Relaxed point defects in PtTi15O32 (P-4m2)

Each is one defect in a periodic cell, named by the atoms that it adds and removes. Nearby atoms may have rearranged, and its site needn't be the most stable one. Unless it was free, the lattice is the bulk crystal's, which may come from another functional.

One O vacancy (O63Pt2Ti30), relaxed in r2SCAN:
95
Lattice="-7.5916 -7.5916 0 7.5916 -7.5916 0 0 22.7748 9.5439" pbc="T T T"
Ti -3.78 -7.592 0.045
Ti -3.788 -3.801 0.015
Ti 3.803 -3.79 0.015
Pt 0.017 0 0.012
Pt 0.413 -7.592 0.111
Ti 3.904 -7.592 0.11
O 0.014 -13.234 0.388
O -3.804 -9.502 0.429
O 0.196 -9.542 0.422
O 3.691 -9.485 0.439
O -3.804 -5.682 0.429
O 3.691 -5.698 0.439
O 0.196 -5.641 0.422
O 0.014 -1.949 0.388
O -3.721 -3.796 2
O -0.061 -3.788 1.994
O 3.871 -3.796 2
O 0.07 0 2.006
O 3.775 0 2.002
O -0.061 3.788 1.994
O 0.186 -7.592 2.091
O -3.847 0 2.058
Ti -3.782 -5.689 2.392
Ti 0.01 -5.673 2.399
Ti -3.801 -1.916 2.425
Ti -0.005 -1.935 2.395
Ti 3.809 -1.902 2.392
Ti -3.801 1.916 2.425
Ti -0.005 1.935 2.395
Ti 0.01 5.673 2.399
O -1.879 -5.74 2.801
O 1.913 -5.594 2.83
O -5.679 -1.998 2.83
O 1.916 -1.959 2.785
O -1.899 -1.861 2.8
O 5.713 -1.851 2.801
O -1.899 1.861 2.8
O 1.916 1.959 2.785
O 0.014 -1.912 4.363
O -3.782 1.88 4.408
O 0.014 1.912 4.363
O 3.809 1.896 4.377
O -3.782 5.696 4.377
O -0.004 5.699 4.393
O 3.81 5.712 4.408
O -0.004 9.484 4.393
Ti 1.912 1.96 4.75
Ti -5.68 5.632 4.75
Ti -1.887 -1.856 4.787
Ti -1.887 1.856 4.787
Ti -1.89 5.662 4.792
Ti 1.897 5.705 4.78
Ti -1.89 9.521 4.792
Ti 1.897 9.479 4.78
O 1.881 0 5.139
O -1.838 0 5.172
O -5.679 3.782 5.163
O -1.882 3.793 5.186
O 1.913 3.809 5.163
O 5.709 3.799 5.186
O -1.911 7.592 5.244
O 1.882 7.592 5.161
O -5.663 9.512 6.73
O 1.929 13.262 6.73
O -1.979 5.69 6.787
O 1.867 5.695 6.757
O -1.979 9.493 6.787
O 1.867 9.488 6.757
O 5.73 9.471 6.773
O -1.862 13.303 6.773
Ti -5.732 7.592 7.005
Ti -1.944 7.592 7.144
Ti 1.946 7.592 7.15
Ti -5.67 11.398 7.164
Ti -1.905 11.406 7.17
Ti 1.921 11.377 7.164
Ti 5.686 11.369 7.17
Ti -1.897 15.183 7.269
O -0.091 7.592 7.55
O 3.763 7.592 7.476
O 0.004 3.79 7.558
O -3.787 11.423 7.553
O 0.004 11.393 7.558
O 3.805 11.352 7.553
O 0.141 15.183 7.651
O -3.954 7.592 7.766
O 1.929 11.344 9.116
O -1.905 11.404 9.141
O -5.662 15.183 9.114
O -2.023 15.183 9.092
O -1.905 18.962 9.141
O 1.929 19.022 9.116
O 5.646 15.183 9.302
Ti 0.023 11.409 9.503
Ti 0.023 18.957 9.503
